Relaxed point defects in YSi2 (I41/amd)

Each is one defect in a periodic cell, named by the atoms that it adds and removes. Nearby atoms may have rearranged, and its site needn't be the most stable one. Unless it was free, the lattice is the bulk crystal's, which may come from another functional.

One interstitial N atom (NSi36Y18), relaxed in r2SCAN with the lattice free:
55
Lattice="-6.1014 -5.9536 7.1461 6.1015 -5.9535 7.1461 -24.4059 -0.0002 14.2922" pbc="T T T"
Y 0.001 -0.997 1.668
Si 0.001 -2.754 4.107
Y -6.101 -0.997 5.331
Si -4.092 -2.98 6.523
Si 0.001 -4.982 7.742
Si -8.143 -4.962 7.759
Si -4.058 -4.961 7.759
Y -2.039 -6.951 8.926
Y 2.041 -6.951 8.926
Y -10.154 -2.977 8.938
Y -6.101 -3.004 8.944
Si -8.181 -4.932 10.123
Si -4.02 -4.932 10.123
Si -16.249 -0.997 10.144
Si -1.999 -8.946 11.304
Si 2.001 -8.946 11.304
Si -6.101 -5.194 11.253
Si -14.202 -4.956 11.304
Si -10.202 -4.956 11.304
N -6.101 -6.951 11.371
Y -16.266 -2.994 12.495
Y -12.202 -2.971 12.493
Y -8.26 -6.951 12.561
Y -3.941 -6.951 12.561
Si -6.101 -8.967 13.683
Si -2.008 -8.934 13.669
Si -14.211 -4.968 13.669
Si -10.193 -4.968 13.669
Si -18.304 -4.935 13.683
Si -14.185 -6.951 14.933
Si -10.219 -6.951 14.933
Si -6.101 -6.951 14.883
Si -22.363 -2.987 14.905
Si -18.304 -2.966 14.888
Y -8.149 -8.93 16.084
Y -20.352 -4.972 16.084
Y -16.255 -4.972 16.084
Si -6.101 -10.913 17.248
Si -18.304 -6.951 17.253
Si -14.256 -6.951 17.29
Si -22.325 -3.016 17.269
Si -20.319 -6.951 18.439
Si -16.288 -6.951 18.439
Si -12.202 -6.951 18.418
Y -14.24 -8.948 19.641
Y -26.443 -4.954 19.641
Y -22.367 -4.954 19.641
Y -18.304 -4.977 19.639
Si -24.405 -6.951 20.783
Si -20.356 -6.951 20.809
Si -16.251 -6.951 20.809
Si -20.346 -8.94 22.051
Y -18.304 -10.898 23.236
Si -20.384 -8.969 24.415
Si -24.405 -8.943 24.394

One interstitial S atom (SSi48Y24), relaxed in r2SCAN with the lattice free:
73
Lattice="8.0582 -8.1518 0 10.0454 2.0107 -7.2175 28.149 -4.1304 0" pbc="T T T"
Si 44.262 -9.209 -6.845
Si 36.232 -5.314 -6.794
Si 40.192 -5.218 -6.845
Si 20.073 -4.983 -6.794
Si 40.261 -9.354 -6.663
Si 16.044 -0.943 -6.663
Si 28.161 -1.186 -6.523
Si 20.086 -0.959 -6.523
Si 32.319 -5.234 -6.39
Si 23.986 -5.063 -6.39
Si 28.152 -5.148 -6.364
Si 24.123 -1.072 -6.435
Y 10.049 0.993 -5.707
Y 38.292 -7.355 -5.576
Y 14.078 -3.083 -5.564
Y 18.013 -2.942 -5.576
Y 21.97 -7.121 -5.413
Y 34.335 -3.175 -5.413
Y 34.298 -7.284 -5.339
Y 30.199 -7.17 -5.274
Y 26.02 -7.112 -5.322
Y 30.285 -3.185 -5.322
Y 26.106 -3.127 -5.274
Y 22.007 -3.013 -5.339
Si 36.309 -5.281 -4.47
Si 16.059 -5.031 -4.498
Si 19.996 -5.016 -4.47
Si 12.097 -1.136 -4.498
Si 12.243 -5.126 -4.266
Si 15.913 -1.041 -4.266
Si 36.363 -9.268 -4.168
Si 19.942 -1.029 -4.168
Si 32.182 -9.224 -4.079
Si 23.904 -5.152 -4.046
Si 28.152 -5.148 -4.025
Si 32.401 -5.145 -4.046
Si 17.998 -4.84 -3.149
Si 10.158 -1.327 -3.149
Si 25.968 -9.223 -3.019
Si 30.073 -9.223 -3.025
Si 34.291 -9.225 -3.025
S 18.107 -7.159 -2.984
Si 21.827 -5.18 -2.957
Si 26.023 -5.155 -2.999
Si 10.247 -5.096 -3.019
Si 14.22 -5.108 -2.96
Si 30.282 -5.142 -2.999
Si 13.936 -1.058 -2.96
Si 6.329 -0.987 -2.957
Y 36.24 -11.246 -1.856
Y 28.123 -7.203 -1.856
Y 32.207 -7.18 -1.814
Y 20.052 -3.125 -1.826
Y 24.098 -3.117 -1.814
Y 8.104 -3.041 -1.826
Y 24.093 -7.234 -1.746
Y 12.122 -7.084 -1.746
Y 12.126 -3.076 -1.738
Y 16.03 -3.09 -1.738
Y 20.257 -7.246 -1.377
Y 15.957 -7.072 -1.377
Si 30.17 -9.331 -0.685
Si 34.193 -9.117 -0.685
Si 26.127 -5.2 -0.656
Si 30.178 -5.097 -0.656
Si 26.144 -9.394 -0.642
Si 10.07 -4.924 -0.642
Si 22.202 -9.241 -0.467
Si 18.092 -9.135 -0.505
Si 22.21 -5.275 -0.521
Si 18.122 -5.183 -0.505
Si 14.012 -5.078 -0.467
Si 5.946 -0.892 -0.521

One interstitial C atom (CSi48Y24), relaxed in r2SCAN with the lattice free:
73
Lattice="8.1875 -7.8351 0 -2.05 -9.7972 -7.2279 -4.0874 27.4296 0" pbc="T T T"
Si 4.1 -12.736 -6.586
Si -0.003 -8.822 -6.609
Si 4.062 -8.819 -6.558
Si 0.001 -0.985 -6.552
Si -4.06 6.85 -6.558
Si 0.005 6.852 -6.609
Si -4.099 10.766 -6.586
Si 0.007 10.783 -6.626
Si -4.093 14.677 -6.626
Si -0.013 -4.924 -6.533
Si 4.095 -4.902 -6.545
Si 0.015 2.955 -6.533
Y 2.051 8.812 -5.483
Y -2.043 12.73 -5.453
Y 2.027 -6.862 -5.403
Y -2.063 -2.958 -5.392
Y 2.055 -2.95 -5.397
Y -2.053 0.98 -5.397
Y 2.065 0.989 -5.392
Y -2.026 4.892 -5.403
Y 2.063 4.947 -5.398
Y -2.03 8.818 -5.425
Y 2.039 12.678 -5.398
Y -2.056 16.642 -5.425
Si 4.103 -8.822 -4.198
Si -0.033 -4.917 -4.169
Si 4.095 -4.902 -4.171
Si 0.001 -0.985 -4.197
Si 4.086 -0.982 -4.198
Si 0.035 2.947 -4.169
Si 4.097 2.951 -4.212
Si -0.052 6.818 -4.235
Si -0.071 10.807 -4.245
Si -4.014 14.653 -4.245
Si 0.004 14.674 -4.212
Si -4.033 18.642 -4.235
Si 6.142 -8.82 -3.057
Si 2.033 -4.916 -3.059
Si 6.157 -4.889 -3.059
Si 2.047 -0.985 -3.057
Si -2.066 6.85 -3.053
Si 2.061 7.015 -3.08
Si 2.041 10.609 -3.08
Si -2.02 18.61 -3.053
Si 2.079 2.991 -3.031
Si -2.07 10.8 -3.032
Si 2.022 14.634 -3.031
Si -2.016 14.66 -3.032
C 2.051 8.812 -2.891
Y 4.111 -6.856 -1.818
Y -0.013 -2.955 -1.849
Y 4.079 -2.948 -1.818
Y 0.014 0.986 -1.849
Y 4.065 0.988 -1.828
Y 0.02 4.948 -1.837
Y 4.076 4.948 -1.829
Y -0.125 8.814 -1.79
Y 4.227 8.811 -1.79
Y 0.025 12.676 -1.829
Y 4.082 12.677 -1.837
Y 0.037 16.636 -1.828
Si 6.157 -4.88 -0.697
Si 2.038 -0.987 -0.677
Si 6.1 -0.983 -0.67
Si 2.04 2.952 -0.656
Si 2.062 14.672 -0.656
Si -1.998 18.607 -0.67
Si 2.063 18.612 -0.677
Si -2.055 22.505 -0.697
Si 6.09 2.951 -0.65
Si 2.05 6.811 -0.583
Si 2.052 10.814 -0.583
Si -1.988 14.673 -0.65

One interstitial Co atom (CoSi48Y24), relaxed in r2SCAN with the lattice free:
73
Lattice="-8.078 7.9451 0.1705 9.9545 2.0033 7.0662 -4.0369 27.8098 0.139" pbc="T T T"
Si -2.025 4.897 0.639
Si -6.013 8.954 0.634
Si -2.1 9.003 0.748
Si -6.035 28.737 0.747
Si -10.031 32.664 0.741
Si -6.071 12.995 0.797
Si -2.041 13.045 0.785
Si -2.023 16.929 0.771
Si -6.067 20.891 0.829
Si -6.043 24.791 0.763
Si -6.066 16.953 0.859
Si -10.095 28.734 0.874
Y -3.882 26.766 1.598
Y -0.036 2.971 1.765
Y -4.09 6.942 1.855
Y -0.07 6.977 1.851
Y -4.108 10.984 1.928
Y -0.04 10.987 1.9
Y 0.019 14.956 1.901
Y -4.021 22.826 1.906
Y -4.06 14.952 1.962
Y -4.033 18.899 1.969
Y -8.071 30.725 1.978
Y -8.064 26.809 2.058
Si 1.865 4.972 2.995
Si 2.029 12.949 3.047
Si -2.061 24.797 2.97
Si -2.129 28.811 2.987
Si -2.152 8.947 3.097
Si 1.959 8.958 3.053
Si -2.062 12.933 3.149
Si -2.052 20.889 3.122
Si -2.009 16.911 3.164
Si -6.121 24.89 3.21
Si -6.193 28.757 3.215
Si -6.198 32.754 3.154
Co -5.118 26.833 3.777
Si 3.942 4.977 4.095
Si 4.031 8.964 4.147
Si -0.08 8.952 4.191
Si 0.015 12.939 4.249
Si 4.04 12.967 4.229
Si -0.149 28.81 4.22
Si -0.105 24.831 4.261
Si -4.043 24.909 4.339
Si -4.115 28.776 4.343
Si -4.187 32.771 4.336
Si -0.029 16.91 4.396
Si -0.097 20.924 4.413
Y 5.939 2.958 5.282
Y 1.919 6.924 5.344
Y 5.988 6.927 5.316
Y 1.95 10.934 5.394
Y 5.969 10.969 5.389
Y 1.875 26.821 5.414
Y 1.916 14.94 5.479
Y 1.863 22.894 5.477
Y -2.171 26.856 5.496
Y -2.177 30.765 5.482
Y -2.165 22.941 5.575
Y 1.725 18.955 5.786
Si 7.951 4.916 6.447
Si 3.98 8.908 6.496
Si 3.909 28.768 6.524
Si 7.892 8.957 6.611
Si 3.905 13.014 6.605
Si 3.878 16.983 6.636
Si 3.885 20.93 6.62
Si 3.909 24.83 6.554
Si -0.134 28.792 6.613
Si -0.116 32.675 6.599
Si -0.14 24.932 6.68
Si -0.204 21.002 6.812

One interstitial He atom (HeSi48Y24), relaxed in r2SCAN with the lattice free:
73
Lattice="8.3099 -8.2824 0.3171 -2.0691 -10.0613 -6.7966 -4.4416 28.7017 -0.6569" pbc="T T T"
Si -4.332 7.448 -6.575
Si -0.231 11.359 -6.595
Si -4.251 15.438 -6.55
Si -0.167 -0.795 -6.522
Si -0.235 7.373 -6.538
Si -4.283 11.398 -6.527
Si -0.13 -4.973 -6.361
Si -0.139 3.309 -6.404
Si -0.059 -9.226 -6.264
Si 4.045 -9.128 -6.18
Si 4.007 -4.956 -6.166
Si 4.146 -13.259 -6.032
Y -2.341 17.491 -5.572
Y 1.83 9.216 -5.381
Y -2.24 9.296 -5.379
Y -2.173 13.334 -5.357
Y 1.814 13.342 -5.431
Y -2.173 -2.879 -5.299
Y -2.23 1.238 -5.346
Y -2.268 5.247 -5.34
Y 1.903 -2.915 -5.184
Y 1.91 1.172 -5.242
Y 1.987 5.103 -5.131
Y 1.99 -7.067 -5.022
Si -4.375 19.566 -4.581
Si -0.172 15.42 -4.359
Si -4.255 15.396 -4.261
Si -0.105 -0.774 -4.215
Si -0.17 7.166 -4.181
Si -0.148 11.286 -4.242
Si -0.136 3.159 -4.068
Si 0.013 -4.997 -4.032
Si 4.091 -9.138 -3.859
Si 4.013 -1.037 -3.919
Si 4.046 3.03 -3.89
Si 3.986 -5.063 -3.818
Si -2.385 19.591 -3.351
Si -2.195 15.444 -3.167
Si 1.843 15.447 -3.182
Si -2.242 7.233 -3.078
Si -2.195 11.303 -3.094
Si 1.895 11.301 -3.105
Si 1.885 7.207 -3.028
Si 1.894 -0.892 -2.932
Si 1.923 3.091 -2.888
Si 6.14 -9.076 -2.752
Si 6.077 -5.091 -2.699
Si 1.932 -4.962 -2.649
Y -0.208 -2.734 -2.104
Y -0.25 17.528 -2.139
Y -0.168 9.239 -1.951
Y -0.156 13.359 -1.965
Y 3.995 9.249 -1.871
Y 3.978 13.342 -1.891
Y -0.087 1.091 -1.828
Y -0.109 5.143 -1.834
Y 4.05 0.952 -1.652
Y 4.054 5.076 -1.685
Y 4.195 -7.168 -1.496
Y 4.137 -3.114 -1.52
He -4.135 24.872 -1.133
Si 1.78 19.433 -1.021
Si -2.257 19.503 -1
Si -2.23 15.432 -0.856
Si -2.134 23.436 -0.911
Si 1.918 11.347 -0.788
Si 1.836 15.359 -0.842
Si 1.954 7.138 -0.709
Si 1.993 -1.28 -0.537
Si 2.014 2.952 -0.548
Si 6.091 3.027 -0.461
Si 6.139 -1.165 -0.422
Si 6.238 -5.254 -0.341

One interstitial Cu atom (CuSi48Y24), relaxed in r2SCAN with the lattice free:
73
Lattice="-8.1531 8.1789 0.2516 9.9651 2.057 6.864 -4.1556 28.5444 0.2974" pbc="T T T"
Si -2.04 5.092 0.679
Si -6.044 25.489 0.681
Si -6.094 9.279 0.762
Si -2.08 13.35 0.823
Si -2.059 17.327 0.819
Si -6.102 21.351 0.842
Si -6.089 29.618 0.85
Si -10.14 33.657 0.829
Si -2.249 9.247 0.926
Si -6.172 13.364 0.916
Si -6.135 17.368 0.958
Si -10.15 29.528 0.986
Y -3.941 27.494 1.574
Y -0.078 3.124 1.784
Y -0.125 7.182 1.922
Y -0.042 11.294 1.904
Y 0.012 15.332 1.858
Y -4.037 23.409 1.855
Y -4.216 11.315 2.049
Y -4.1 15.352 2.001
Y -4.027 19.401 1.973
Y -8.244 31.639 2.089
Y -8.065 27.576 2.182
Y -8.356 35.734 2.269
Si 2.065 13.319 2.944
Si -2.172 25.458 2.939
Si 1.838 5.131 3.006
Si 2.008 9.264 3.036
Si -6.159 25.424 3.045
Si -2.11 21.451 3.125
Si -2.286 9.226 3.228
Si -2.071 13.309 3.16
Si -1.932 17.413 3.181
Si -2.36 29.593 3.178
Si -6.319 29.695 3.27
Si -6.425 33.669 3.339
Si -5.329 27.477 3.897
Si 3.966 5.149 4.011
Si 4.14 9.233 4.019
Si -0.112 9.24 4.121
Si 0.045 13.332 4.171
Si 4.056 13.307 4.169
Si -4.11 25.405 4.315
Si -0.272 25.468 4.328
Si 0.04 17.431 4.447
Si -0.147 21.481 4.422
Cu -4.316 29.543 4.429
Si -0.353 29.564 4.368
Si -4.373 33.631 4.46
Y 5.966 3.101 5.179
Y 1.919 7.173 5.198
Y 6.024 7.157 5.172
Y 1.938 11.306 5.279
Y 5.938 11.318 5.349
Y 1.856 15.347 5.427
Y 1.733 23.491 5.483
Y -2.349 27.481 5.512
Y 1.738 27.524 5.478
Y -2.287 23.517 5.636
Y -2.262 31.625 5.568
Y 1.526 19.505 5.978
Si 7.977 5.16 6.277
Si 4.012 9.289 6.349
Si 3.826 21.418 6.508
Si 3.82 25.447 6.54
Si 3.827 29.651 6.496
Si 7.793 9.255 6.572
Si 3.817 13.405 6.556
Si 3.733 17.423 6.57
Si -0.226 33.611 6.646
Si -0.285 25.587 6.708
Si -0.231 29.56 6.703
Si -0.375 21.53 6.842
